Relaxed structures from a DFT study of these cases:
- Pd (Fm-3m)
- pseudomorphic Pd on Al(110)

They can include metastable forms and reference structures, such as a clean host or a free molecule. Learned potentials proposed many of the starting structures, and made any amorphous part.

Whole layers (Al11Pd), relaxed in PBEsol with the first 3 atoms held:
12
Lattice="2.8386 0 0 0 4.0143 0 0 0 36.3245" pbc="T T F"
Al 0 0 2.012
Al 1.419 2.007 3.432
Al 0 0 4.851
Al 1.419 2.007 6.257
Al 0 0 7.684
Al 1.419 2.007 9.111
Al 0 0 10.544
Al 1.419 2.007 11.925
Al 0 0 13.405
Al 1.419 2.007 14.703
Al 0 0 16.491
Pd 1.419 2.007 17.114

Whole layers (Al11Pd), relaxed in rev-vdW-DF2 with the first 3 atoms held:
12
Lattice="2.8594 0 0 0 4.0438 0 0 0 36.5913" pbc="T T F"
Al 0 0 2.027
Al 1.43 2.022 3.457
Al 0 0 4.887
Al 1.43 2.022 6.299
Al 0 0 7.735
Al 1.43 2.022 9.171
Al 0 0 10.617
Al 1.43 2.022 11.996
Al 0 0 13.498
Al 1.43 2.022 14.79
Al 0 0 16.66
Pd 1.43 2.022 17.22

Whole layers (Al11Pd), relaxed in RPBE with the first 3 atoms held:
12
Lattice="2.8748 0 0 0 4.0656 0 0 0 36.7888" pbc="T T F"
Al 0 0 2.038
Al 1.437 2.033 3.476
Al 0 0 4.913
Al 1.437 2.033 6.338
Al 0 0 7.781
Al 1.437 2.033 9.227
Al 0 0 10.677
Al 1.437 2.033 12.079
Al 0 0 13.576
Al 1.437 2.033 14.889
Al 0 0 16.643
Pd 1.437 2.032 17.348

Whole layers (Al11Pd), relaxed in r2SCAN+rVV10 with the first 3 atoms held:
12
Lattice="2.821 0 0 0 3.9895 0 0 0 36.1" pbc="T T F"
Al 0 0 2
Al 1.411 1.995 3.411
Al 0 0 4.821
Al 1.411 1.995 6.221
Al 0 0 7.643
Al 1.411 1.995 9.065
Al 0 0 10.491
Al 1.411 1.995 11.875
Al 0 0 13.337
Al 1.411 1.995 14.645
Al 0 0 16.335
Pd 1.411 1.995 17.059

Whole layers (Al11Pd2), relaxed in PBEsol with the first 3 atoms held:
13
Lattice="2.8386 0 0 0 4.0143 0 0 0 36.3245" pbc="T T F"
Al 0 0 2.012
Al 1.419 2.007 3.432
Al 0 0 4.851
Al 1.418 2.007 6.259
Al 2.835 0 7.684
Al 1.414 2.007 9.118
Al 2.832 0 10.541
Al 1.413 2.007 11.937
Al 2.834 0 13.389
Al 1.417 2.008 14.738
Al 0 0 16.294
Pd 1.422 2.008 17.202
Pd 0.005 0 18.641

Whole layers (Al11Pd2), relaxed in rev-vdW-DF2 with the first 3 atoms held:
13
Lattice="2.8594 0 0 0 4.0438 0 0 0 36.5913" pbc="T T F"
Al 0 0 2.027
Al 1.43 2.022 3.457
Al 0 0 4.887
Al 1.432 2.022 6.302
Al 0.004 0 7.736
Al 1.436 2.022 9.18
Al 0.007 0 10.614
Al 1.438 2.022 12.013
Al 0.009 0 13.483
Al 1.439 2.022 14.825
Al 0.008 0 16.416
Pd 1.438 2.022 17.3
Pd 0.009 0 18.783

Whole layers (Al11Pd2), relaxed in RPBE with the first 3 atoms held:
13
Lattice="2.8748 0 0 0 4.0656 0 0 0 36.7888" pbc="T T F"
Al 0 0 2.038
Al 1.437 2.033 3.476
Al 0 0 4.913
Al 1.437 2.033 6.338
Al 2.874 0 7.781
Al 1.436 2.033 9.233
Al 2.874 0 10.676
Al 1.436 2.033 12.086
Al 2.873 0 13.562
Al 1.435 2.033 14.919
Al 2.872 0 16.527
Pd 1.434 2.033 17.42
Pd 2.871 0 18.938

Whole layers (Al11Pd2), relaxed in r2SCAN+rVV10 with the first 3 atoms held:
13
Lattice="2.821 0 0 0 3.9895 0 0 0 36.1" pbc="T T F"
Al 0 0 2
Al 1.411 1.995 3.411
Al 0 0 4.821
Al 1.411 1.995 6.222
Al 0 0 7.643
Al 1.411 1.995 9.071
Al 0 0 10.489
Al 1.411 1.995 11.881
Al 0 0 13.323
Al 1.411 1.995 14.671
Al 0 0 16.221
Pd 1.411 1.995 17.136
Pd 0 0 18.594

Whole layers (Al11Pd2), relaxed in r2SCAN+rVV10 with the first 3 atoms held:
13
Lattice="2.821 0 0 0 3.9895 0 0 0 36.1" pbc="T T F"
Al 0 0 2
Al 1.411 1.995 3.411
Al 0 0 4.821
Al 1.411 1.995 6.217
Al 0 0 7.642
Al 1.411 1.995 9.065
Al 0 0 10.49
Al 1.411 1.995 11.862
Al 0 0 13.325
Al 1.411 1.995 14.648
Al 0 0 16.558
Pd 1.411 1.995 17.061
Pd 1.411 0 18.77

Whole layers (Al11Pd2), relaxed in r2SCAN+rVV10 with the first 3 atoms held:
13
Lattice="2.821 0 0 0 3.9895 0 0 0 36.1" pbc="T T F"
Al 0 0 2
Al 1.411 1.995 3.411
Al 0 0 4.821
Al 1.411 1.995 6.222
Al 0 0 7.643
Al 1.411 1.995 9.072
Al 0 0 10.484
Al 1.411 1.995 11.906
Al 0 0 13.292
Al 1.411 1.995 14.755
Al 0 0 16.016
Pd 0 1.995 17.176
Pd 1.411 0 18.272

Whole layers (Al11Pd2), relaxed in r2SCAN+rVV10 with the first 3 atoms held:
13
Lattice="2.821 0 0 0 3.9895 0 0 0 36.1" pbc="T T F"
Al 0 0 2
Al 1.411 1.995 3.411
Al 0 0 4.821
Al 1.411 1.995 6.226
Al 0 0 7.647
Al 1.411 1.995 9.078
Al 0 0 10.485
Al 1.411 1.995 11.915
Al 0 0 13.287
Al 1.411 1.995 14.786
Al 0 0 16.015
Pd 0 1.995 17.136
Pd 0 0 18.787

Whole layers (Al11Pd3), relaxed in PBEsol with the first 3 atoms held:
14
Lattice="2.8386 0 0 0 4.0143 0 0 0 36.3245" pbc="T T F"
Al 0 0 2.012
Al 1.419 2.007 3.432
Al 0 0 4.851
Al 1.419 2.007 6.257
Al 2.838 0 7.682
Al 1.418 2.007 9.109
Al 2.837 0 10.534
Al 1.418 2.007 11.923
Al 2.837 0 13.384
Al 1.418 2.007 14.719
Al 2.838 0 16.316
Pd 1.42 2.007 17.185
Pd 2.836 0 18.751
Pd 1.416 2.007 19.875

Whole layers (Al11Pd3), relaxed in rev-vdW-DF2 with the first 3 atoms held:
14
Lattice="2.8594 0 0 0 4.0438 0 0 0 36.5913" pbc="T T F"
Al 0 0 2.027
Al 1.43 2.022 3.457
Al 0 0 4.887
Al 1.429 2.022 6.299
Al 2.859 0 7.732
Al 1.429 2.022 9.169
Al 2.858 0 10.604
Al 1.428 2.022 11.995
Al 2.858 0 13.472
Al 1.428 2.022 14.801
Al 2.855 0 16.422
Pd 1.425 2.022 17.277
Pd 2.855 0 18.864
Pd 1.426 2.022 20.016

Whole layers (Al11Pd3), relaxed in RPBE with the first 3 atoms held:
14
Lattice="2.8748 0 0 0 4.0656 0 0 0 36.7888" pbc="T T F"
Al 0 0 2.038
Al 1.437 2.033 3.476
Al 0 0 4.913
Al 1.437 2.033 6.335
Al 0 0 7.777
Al 1.437 2.033 9.222
Al 0 0 10.663
Al 1.438 2.033 12.068
Al 0 0 13.548
Al 1.438 2.033 14.896
Al 0 0 16.511
Pd 1.437 2.033 17.4
Pd 0 0 18.992
Pd 1.437 2.033 20.209

Whole layers (Al11Pd3), relaxed in r2SCAN+rVV10 with the first 3 atoms held:
14
Lattice="2.821 0 0 0 3.9895 0 0 0 36.1" pbc="T T F"
Al 0 0 2
Al 1.411 1.995 3.411
Al 0 0 4.821
Al 1.411 1.995 6.219
Al 0 0 7.638
Al 1.411 1.995 9.059
Al 0 0 10.474
Al 1.411 1.995 11.868
Al 0 0 13.309
Al 1.411 1.994 14.656
Al 0 0 16.155
Pd 1.411 1.994 17.143
Pd 0 0 18.557
Pd 0 1.995 20.12

Whole layers (Al11Pd3), relaxed in r2SCAN+rVV10 with the first 3 atoms held:
14
Lattice="2.821 0 0 0 3.9895 0 0 0 36.1" pbc="T T F"
Al 0 0 2
Al 1.411 1.995 3.411
Al 0 0 4.821
Al 1.411 1.995 6.217
Al 0 0 7.64
Al 1.411 1.995 9.061
Al 0 0.001 10.484
Al 1.411 1.995 11.86
Al 0 0.001 13.316
Al 1.411 1.995 14.639
Al 0 0.001 16.433
Pd 1.411 1.996 17.06
Pd 1.411 0.001 18.771
Pd 0 1.996 19.729

Whole layers (Al11Pd3), relaxed in r2SCAN+rVV10 with the first 3 atoms held:
14
Lattice="2.821 0 0 0 3.9895 0 0 0 36.1" pbc="T T F"
Al 0 0 2
Al 1.411 1.995 3.411
Al 0 0 4.821
Al 1.411 1.995 6.212
Al 0 0 7.634
Al 1.411 1.995 9.055
Al 0 0.001 10.478
Al 1.411 1.995 11.852
Al 0 0.001 13.303
Al 1.411 1.996 14.622
Al 0 0.002 16.513
Pd 1.411 1.997 17.027
Pd 1.411 0.002 18.733
Pd 1.411 1.997 20.284

Whole layers (Al11Pd3), relaxed in r2SCAN+rVV10 with the first 3 atoms held:
14
Lattice="2.821 0 0 0 3.9895 0 0 0 36.1" pbc="T T F"
Al 0 0 2
Al 1.411 1.995 3.411
Al 0 0 4.821
Al 1.411 1.995 6.223
Al 0 0 7.644
Al 1.411 1.995 9.071
Al 0 0 10.475
Al 1.411 1.995 11.904
Al 0 0 13.286
Al 1.411 1.995 14.771
Al 0 0 16.011
Pd 0 1.995 17.16
Pd 1.411 0 18.439
Pd 0 1.995 19.797

Whole layers (Al11Pd3), relaxed in r2SCAN+rVV10 with the first 3 atoms held:
14
Lattice="2.821 0 0 0 3.9895 0 0 0 36.1" pbc="T T F"
Al 0 0 2
Al 1.411 1.995 3.411
Al 0 0 4.821
Al 1.411 1.995 6.221
Al 0 0 7.641
Al 1.411 1.994 9.066
Al 0 0 10.468
Al 1.411 1.994 11.894
Al 0 3.989 13.281
Al 1.411 1.994 14.76
Al 0 3.989 15.992
Pd 0 1.994 17.206
Pd 1.411 3.989 18.271
Pd 1.411 1.994 19.878

Whole layers (Al11Pd3), relaxed in r2SCAN+rVV10 with the first 3 atoms held:
14
Lattice="2.821 0 0 0 3.9895 0 0 0 36.1" pbc="T T F"
Al 0 0 2
Al 1.411 1.995 3.411
Al 0 0 4.821
Al 1.411 1.994 6.223
Al 0 3.989 7.646
Al 1.411 1.994 9.074
Al 0 3.989 10.477
Al 1.411 1.994 11.906
Al 0 3.988 13.277
Al 1.411 1.993 14.804
Al 0 3.988 15.992
Pd 0 1.993 17.183
Pd 0 3.988 18.923
Pd 1.411 1.993 19.727

Whole layers (Al11Pd3), relaxed in r2SCAN+rVV10 with the first 3 atoms held:
14
Lattice="2.821 0 0 0 3.9895 0 0 0 36.1" pbc="T T F"
Al 0 0 2
Al 1.411 1.995 3.411
Al 0 0 4.821
Al 1.411 1.995 6.22
Al 0 0 7.641
Al 1.411 1.995 9.068
Al 0 0 10.472
Al 1.411 1.995 11.902
Al 0 0.001 13.271
Al 1.411 1.995 14.778
Al 0 0.001 15.98
Pd 0 1.995 17.144
Pd 0 0.001 18.787
Pd 0 1.995 20.306

Whole layers (Al11Pd3), relaxed in r2SCAN+rVV10 with the first 3 atoms held:
14
Lattice="2.821 0 0 0 3.9895 0 0 0 36.1" pbc="T T F"
Al 0 0 2
Al 1.411 1.995 3.411
Al 0 0 4.821
Al 1.411 1.995 6.219
Al 0.001 0 7.641
Al 1.412 1.995 9.062
Al 0.002 0 10.48
Al 1.414 1.995 11.868
Al 0.003 0 13.316
Al 1.415 1.995 14.656
Al 0.004 0.001 16.221
Pd 1.415 1.996 17.125
Pd 0.005 0.001 18.665
Pd 1.416 1.996 19.855

Whole layers (Al11Pd), relaxed in r2SCAN+rVV10 with the first 3 atoms held:
12
Lattice="2.821 0 0 0 3.9895 0 0 0 36.1" pbc="T T F"
Al 0 0 2
Al 1.411 1.995 3.411
Al 0 0 4.821
Al 1.411 1.995 6.213
Al 0 0 7.634
Al 1.411 1.995 9.062
Al 0 0 10.473
Al 1.411 1.995 11.888
Al 0 0 13.261
Al 1.411 1.995 14.652
Pd 0 0 15.903
Al 1.411 1.995 17.293

Whole layers (Al11Pd), relaxed in PBEsol with the first 3 atoms held:
12
Lattice="2.8386 0 0 0 4.0143 0 0 0 36.3245" pbc="T T F"
Al 0 0 2.012
Al 1.419 2.007 3.432
Al 0 0 4.851
Al 1.419 2.007 6.252
Al 0 0 7.674
Al 1.419 2.007 9.109
Al 0 0 10.524
Al 1.419 2.007 11.95
Al 0 0 13.325
Al 1.419 2.007 14.717
Pd 0 0 15.961
Al 1.419 2.007 17.346

Whole layers (Al11Pd), relaxed in rev-vdW-DF2 with the first 3 atoms held:
12
Lattice="2.8594 0 0 0 4.0438 0 0 0 36.5913" pbc="T T F"
Al 0 0 2.027
Al 1.43 2.022 3.457
Al 0 0 4.887
Al 1.43 2.022 6.292
Al 0 0 7.72
Al 1.43 2.022 9.166
Al 0 0 10.585
Al 1.43 2.022 12.023
Al 0 0 13.393
Al 1.43 2.022 14.803
Pd 0 0 16.027
Al 1.43 2.022 17.466

Whole layers (Al11Pd), relaxed in RPBE with the first 3 atoms held:
12
Lattice="2.8748 0 0 0 4.0656 0 0 0 36.7888" pbc="T T F"
Al 0 0 2.038
Al 1.437 2.033 3.476
Al 0 0 4.913
Al 1.437 2.033 6.329
Al 0 0 7.767
Al 1.437 2.033 9.22
Al 0 0 10.651
Al 1.437 2.033 12.094
Al 0 0 13.483
Al 1.437 2.033 14.897
Pd 0 0 16.169
Al 1.437 2.033 17.58
